Relaxed structures from a DFT study of the ligand transfer O* + Hhfac → O-H* + hfac*, which hands hfac to a top Sn atom (originally bonded to 5 O) on bare rutile SnO2(110)

They can include metastable forms and reference structures, such as a clean host or a free molecule. Learned potentials proposed many of the starting structures, and made any amorphous part.

A slab (C5F6H2O98Sn48), relaxed in r2SCAN+rVV10 with the first 72 atoms held:
159
Lattice="11.7086 0 0 4.0184 10.9974 0 0 0 32.5" pbc="T T F"
O 7.163 0.916 6
O 9.784 2.749 6
O 12.405 4.582 6
O 3.318 6.415 6
O 5.939 8.248 6
O 8.56 10.081 6
Sn 5.852 0 7.164
Sn 8.473 1.833 7.164
Sn 11.095 3.666 7.164
Sn 13.716 5.498 7.164
Sn 4.628 7.331 7.164
Sn 7.25 9.164 7.164
O 9.682 0.104 7.285
O 4.644 1.728 7.286
O 12.303 1.937 7.285
O 7.265 3.561 7.286
O 3.216 3.77 7.285
O 9.886 5.394 7.286
O 5.837 5.603 7.285
O 12.507 7.226 7.286
O 8.458 7.436 7.285
O 3.42 9.059 7.286
O 11.079 9.269 7.285
O 6.041 10.892 7.286
Sn 11.706 0 7.57
Sn 2.619 1.833 7.57
Sn 5.24 3.666 7.57
Sn 7.861 5.498 7.57
Sn 10.482 7.331 7.57
Sn 13.104 9.164 7.57
O 7.163 0.916 8.616
O 9.784 2.749 8.616
O 12.405 4.582 8.616
O 3.318 6.415 8.616
O 5.939 8.248 8.616
O 8.56 10.08 8.616
O 11.706 0 9.556
O 2.619 1.833 9.556
O 5.24 3.666 9.556
O 7.861 5.499 9.556
O 10.482 7.332 9.556
O 13.103 9.165 9.556
Sn 7.163 0.916 10.634
Sn 9.784 2.749 10.634
Sn 12.405 4.582 10.634
Sn 3.317 6.415 10.634
Sn 5.939 8.248 10.634
Sn 8.56 10.081 10.634
O 9.226 0.756 10.745
O 5.099 1.077 10.744
O 11.847 2.589 10.745
O 7.72 2.91 10.744
O 2.76 4.421 10.745
O 10.341 4.743 10.744
O 5.381 6.254 10.745
O 12.962 6.576 10.744
O 8.002 8.087 10.745
O 3.875 8.409 10.744
O 10.623 9.92 10.745
O 6.496 10.242 10.744
Sn 1.308 0.916 10.898
Sn 3.929 2.749 10.898
Sn 6.551 4.582 10.898
Sn 9.172 6.415 10.898
Sn 11.793 8.248 10.898
Sn 14.414 10.081 10.898
O 11.706 0 12.166
O 2.619 1.833 12.166
O 5.24 3.666 12.166
O 7.861 5.498 12.166
O 10.482 7.331 12.166
O 13.104 9.164 12.166
O 7.16 0.926 12.717
O 9.787 2.767 12.724
O 12.394 4.59 12.73
O 3.301 6.418 12.72
O 5.936 8.254 12.717
O 8.556 10.085 12.718
Sn 5.85 0.005 13.982
Sn 8.476 1.839 13.985
Sn 11.097 3.673 14.023
Sn 13.706 5.497 14.011
Sn 4.623 7.333 13.976
Sn 7.245 9.169 13.986
O 9.641 0.162 14.123
O 4.681 1.674 14.146
O 12.264 1.993 14.14
O 3.176 3.827 14.132
O 5.795 5.663 14.122
O 8.414 7.498 14.13
O 3.458 9.007 14.145
O 11.037 9.33 14.125
O 6.078 10.839 14.147
Sn 11.702 0.005 14.248
Sn 2.615 1.838 14.249
O 7.301 3.51 14.155
Sn 5.235 3.671 14.247
O 9.918 5.349 14.172
Sn 7.853 5.506 14.243
O 12.539 7.177 14.164
Sn 10.477 7.342 14.244
Sn 13.102 9.172 14.243
O 7.162 0.9 15.323
O 9.781 2.726 15.331
O 3.341 6.414 15.322
O 5.944 8.242 15.33
O 8.561 10.075 15.33
O 12.421 4.572 15.362
O 11.699 0.002 16.266
O 2.622 1.832 16.266
O 5.221 3.688 16.264
O 7.806 5.556 16.264
O 10.436 7.408 16.268
O 13.088 9.211 16.259
Sn 7.154 0.91 17.306
Sn 9.76 2.757 17.326
Sn 3.325 6.423 17.304
Sn 5.938 8.256 17.312
Sn 8.549 10.091 17.311
Sn 12.402 4.606 17.387
O 10.348 4.708 17.426
O 7.727 2.858 17.521
O 13.012 6.565 17.474
O 9.167 0.817 17.611
O 5.131 1.029 17.594
O 11.788 2.649 17.585
O 2.733 4.501 17.591
O 5.353 6.326 17.641
O 3.911 8.365 17.594
O 10.564 9.967 17.643
O 6.528 10.192 17.592
Sn 1.295 0.935 17.699
Sn 3.915 2.768 17.717
Sn 6.541 4.579 17.703
Sn 9.173 6.408 17.664
O 7.968 8.146 17.666
Sn 11.806 8.258 17.68
Sn 14.408 10.099 17.72
O 11.703 0.019 18.885
O 2.601 1.847 18.879
O 5.236 3.674 18.883
O 7.928 5.42 18.875
O 10.576 7.2 18.872
O 13.085 9.184 18.875
H 11.061 3.271 19.646
O 12.163 4.617 19.605
O 10.105 3.044 19.821
C 11.573 5.401 20.401
F 13.507 6.775 20.36
F 7.543 2.89 20.45
C 9.61 4.017 20.592
C 10.282 5.15 20.922
C 12.44 6.468 21.092
C 8.309 3.614 21.263
F 11.776 7.569 21.408
H 9.824 5.862 21.592
F 7.632 4.663 21.704
F 12.878 5.901 22.238
F 8.622 2.84 22.322

A slab (C5F6H2O98Sn48), relaxed in r2SCAN+rVV10 with the first 72 atoms held:
159
Lattice="11.7086 0 0 4.0184 10.9974 0 0 0 32.5" pbc="T T F"
O 7.163 0.916 6
O 9.784 2.749 6
O 12.405 4.582 6
O 3.318 6.415 6
O 5.939 8.248 6
O 8.56 10.081 6
Sn 5.852 0 7.164
Sn 8.473 1.833 7.164
Sn 11.095 3.666 7.164
Sn 13.716 5.498 7.164
Sn 4.628 7.331 7.164
Sn 7.25 9.164 7.164
O 9.682 0.104 7.285
O 4.644 1.728 7.286
O 12.303 1.937 7.285
O 7.265 3.561 7.286
O 3.216 3.77 7.285
O 9.886 5.394 7.286
O 5.837 5.603 7.285
O 12.507 7.226 7.286
O 8.458 7.436 7.285
O 3.42 9.059 7.286
O 11.079 9.269 7.285
O 6.041 10.892 7.286
Sn 11.706 0 7.57
Sn 2.619 1.833 7.57
Sn 5.24 3.666 7.57
Sn 7.861 5.498 7.57
Sn 10.482 7.331 7.57
Sn 13.104 9.164 7.57
O 7.163 0.916 8.616
O 9.784 2.749 8.616
O 12.405 4.582 8.616
O 3.318 6.415 8.616
O 5.939 8.248 8.616
O 8.56 10.08 8.616
O 11.706 0 9.556
O 2.619 1.833 9.556
O 5.24 3.666 9.556
O 7.861 5.499 9.556
O 10.482 7.332 9.556
O 13.103 9.165 9.556
Sn 7.163 0.916 10.634
Sn 9.784 2.749 10.634
Sn 12.405 4.582 10.634
Sn 3.317 6.415 10.634
Sn 5.939 8.248 10.634
Sn 8.56 10.081 10.634
O 9.226 0.756 10.745
O 5.099 1.077 10.744
O 11.847 2.589 10.745
O 7.72 2.91 10.744
O 2.76 4.421 10.745
O 10.341 4.743 10.744
O 5.381 6.254 10.745
O 12.962 6.576 10.744
O 8.002 8.087 10.745
O 3.875 8.409 10.744
O 10.623 9.92 10.745
O 6.496 10.242 10.744
Sn 1.308 0.916 10.898
Sn 3.929 2.749 10.898
Sn 6.551 4.582 10.898
Sn 9.172 6.415 10.898
Sn 11.793 8.248 10.898
Sn 14.414 10.081 10.898
O 11.706 0 12.166
O 2.619 1.833 12.166
O 5.24 3.666 12.166
O 7.861 5.498 12.166
O 10.482 7.331 12.166
O 13.104 9.164 12.166
O 7.165 0.911 12.717
O 9.799 2.748 12.72
O 12.415 4.575 12.73
O 3.314 6.398 12.724
O 5.941 8.239 12.717
O 8.564 10.077 12.718
Sn 8.478 1.831 13.977
Sn 11.104 3.668 14.011
Sn 13.713 5.492 14.023
Sn 4.626 7.326 13.985
Sn 7.251 9.16 13.982
Sn 9.875 10.993 13.985
O 9.643 0.158 14.144
O 4.687 1.667 14.13
O 7.306 3.502 14.122
O 9.925 5.338 14.133
O 12.546 7.172 14.14
O 8.42 7.491 14.145
O 3.46 9.002 14.124
O 11.042 9.323 14.146
O 6.083 10.832 14.126
Sn 2.624 1.823 14.244
O 12.271 1.987 14.163
Sn 5.248 3.659 14.244
O 3.183 3.816 14.172
Sn 7.866 5.494 14.247
O 5.8 5.654 14.154
Sn 10.486 7.326 14.249
Sn 13.108 9.159 14.248
Sn 4.018 10.99 14.243
O 7.157 0.922 15.33
O 9.76 2.75 15.322
O 3.321 6.439 15.331
O 5.939 8.264 15.324
O 8.558 10.087 15.33
O 12.389 4.593 15.362
O 2.664 1.757 16.268
O 5.294 3.609 16.264
O 7.88 5.477 16.264
O 10.479 7.332 16.266
O 13.11 9.163 16.267
O 4.031 10.951 16.259
Sn 7.163 0.909 17.312
Sn 9.776 2.741 17.304
Sn 3.341 6.407 17.326
Sn 5.947 8.255 17.306
Sn 8.571 10.071 17.311
O 2.753 4.457 17.427
Sn 12.408 4.559 17.388
O 11.798 2.6 17.473
O 5.374 6.306 17.522
O 9.19 0.8 17.594
O 7.748 2.839 17.64
O 10.368 4.664 17.59
O 13.022 6.516 17.585
O 7.97 8.135 17.594
O 3.934 8.348 17.611
O 10.591 9.97 17.592
O 6.555 10.195 17.641
Sn 1.295 0.906 17.68
O 5.133 1.018 17.665
Sn 3.928 2.756 17.664
Sn 6.56 4.585 17.703
Sn 9.185 6.397 17.717
Sn 11.806 8.23 17.699
Sn 14.42 10.063 17.72
O 2.525 1.963 18.872
O 5.173 3.744 18.876
O 7.865 5.49 18.883
O 10.5 7.317 18.879
O 13.106 9.147 18.885
O 4.035 10.979 18.875
O 12.644 4.549 19.606
H 13.748 5.895 19.649
O 2.995 6.119 19.826
F 11.292 2.395 20.358
C 1.523 3.763 20.401
F 5.559 6.264 20.455
C 3.488 5.144 20.595
C 2.813 4.012 20.924
C 12.362 2.697 21.09
C 4.79 5.543 21.267
F 1.313 1.593 21.402
H 3.269 3.298 21.593
F 5.463 4.49 21.708
F 11.927 3.26 22.239
F 4.48 6.317 22.327

A slab (C5F6H2O98Sn48), relaxed in r2SCAN+rVV10 with the first 72 atoms held:
159
Lattice="11.7086 0 0 4.0184 10.9974 0 0 0 32.5" pbc="T T F"
O 7.163 0.916 6
O 9.784 2.749 6
O 12.405 4.582 6
O 3.318 6.415 6
O 5.939 8.248 6
O 8.56 10.081 6
Sn 5.852 0 7.164
Sn 8.473 1.833 7.164
Sn 11.095 3.666 7.164
Sn 13.716 5.498 7.164
Sn 4.628 7.331 7.164
Sn 7.25 9.164 7.164
O 9.682 0.104 7.285
O 4.644 1.728 7.286
O 12.303 1.937 7.285
O 7.265 3.561 7.286
O 3.216 3.77 7.285
O 9.886 5.394 7.286
O 5.837 5.603 7.285
O 12.507 7.226 7.286
O 8.458 7.436 7.285
O 3.42 9.059 7.286
O 11.079 9.269 7.285
O 6.041 10.892 7.286
Sn 11.706 0 7.57
Sn 2.619 1.833 7.57
Sn 5.24 3.666 7.57
Sn 7.861 5.498 7.57
Sn 10.482 7.331 7.57
Sn 13.104 9.164 7.57
O 7.163 0.916 8.616
O 9.784 2.749 8.616
O 12.405 4.582 8.616
O 3.318 6.415 8.616
O 5.939 8.248 8.616
O 8.56 10.08 8.616
O 11.706 0 9.556
O 2.619 1.833 9.556
O 5.24 3.666 9.556
O 7.861 5.499 9.556
O 10.482 7.332 9.556
O 13.103 9.165 9.556
Sn 7.163 0.916 10.634
Sn 9.784 2.749 10.634
Sn 12.405 4.582 10.634
Sn 3.317 6.415 10.634
Sn 5.939 8.248 10.634
Sn 8.56 10.081 10.634
O 9.226 0.756 10.745
O 5.099 1.077 10.744
O 11.847 2.589 10.745
O 7.72 2.91 10.744
O 2.76 4.421 10.745
O 10.341 4.743 10.744
O 5.381 6.254 10.745
O 12.962 6.576 10.744
O 8.002 8.087 10.745
O 3.875 8.409 10.744
O 10.623 9.92 10.745
O 6.496 10.242 10.744
Sn 1.308 0.916 10.898
Sn 3.929 2.749 10.898
Sn 6.551 4.582 10.898
Sn 9.172 6.415 10.898
Sn 11.793 8.248 10.898
Sn 14.414 10.081 10.898
O 11.706 0 12.166
O 2.619 1.833 12.166
O 5.24 3.666 12.166
O 7.861 5.498 12.166
O 10.482 7.331 12.166
O 13.104 9.164 12.166
O 7.158 0.921 12.717
O 9.787 2.765 12.72
O 12.401 4.594 12.73
O 3.3 6.418 12.724
O 5.931 8.253 12.717
O 8.557 10.086 12.718
Sn 5.849 0.006 13.986
Sn 8.473 1.838 13.976
Sn 11.099 3.674 14.01
Sn 13.708 5.499 14.022
Sn 4.622 7.331 13.985
Sn 7.246 9.168 13.981
O 9.64 0.164 14.122
O 4.682 1.675 14.146
O 12.263 1.994 14.133
O 7.301 3.507 14.144
O 3.177 3.826 14.14
O 5.796 5.661 14.124
O 8.416 7.497 14.126
O 11.036 9.331 14.13
O 6.079 10.838 14.145
Sn 11.703 0.006 14.247
Sn 2.615 1.838 14.249
Sn 5.237 3.671 14.248
O 9.921 5.347 14.164
Sn 7.855 5.503 14.244
O 12.538 7.181 14.172
Sn 10.475 7.34 14.245
O 3.455 9.008 14.154
Sn 13.1 9.174 14.244
O 7.166 0.909 15.33
O 9.776 2.727 15.322
O 3.34 6.41 15.33
O 5.954 8.244 15.323
O 8.565 10.078 15.331
O 12.408 4.565 15.361
O 11.692 0.026 16.264
O 2.62 1.828 16.266
O 5.242 3.671 16.267
O 7.824 5.527 16.259
O 10.428 7.399 16.27
O 13.069 9.235 16.264
Sn 7.156 0.919 17.312
Sn 9.773 2.744 17.303
Sn 3.319 6.439 17.325
Sn 5.948 8.255 17.305
Sn 8.555 10.095 17.312
Sn 12.382 4.594 17.386
O 12.994 6.558 17.429
O 10.333 4.692 17.476
O 3.921 8.384 17.519
O 9.17 0.806 17.64
O 5.136 1.03 17.594
O 11.782 2.641 17.589
O 7.748 2.861 17.597
O 2.722 4.496 17.581
O 5.345 6.332 17.607
O 7.979 8.159 17.641
O 6.53 10.195 17.594
Sn 1.296 0.936 17.716
Sn 3.917 2.768 17.698
Sn 6.535 4.595 17.72
Sn 9.158 6.406 17.682
Sn 11.801 8.245 17.666
O 10.58 9.972 17.665
Sn 14.421 10.089 17.703
O 11.7 0.007 18.882
O 2.611 1.856 18.879
O 5.217 3.684 18.886
O 7.848 5.526 18.876
O 10.576 7.197 18.874
O 13.154 9.078 18.877
O 12.446 4.816 19.603
H 2.418 5.369 19.637
O 2.953 6.189 19.811
F 9.953 4.339 20.38
C 11.931 5.648 20.4
F 3.977 8.554 20.427
C 13.925 6.992 20.587
C 12.629 6.768 20.916
C 10.633 5.219 21.107
C 3.06 8.062 21.257
F 9.849 6.234 21.438
H 12.128 7.449 21.588
F 14.026 9.047 21.74
F 11.019 4.603 22.245
F 3.712 7.48 22.283
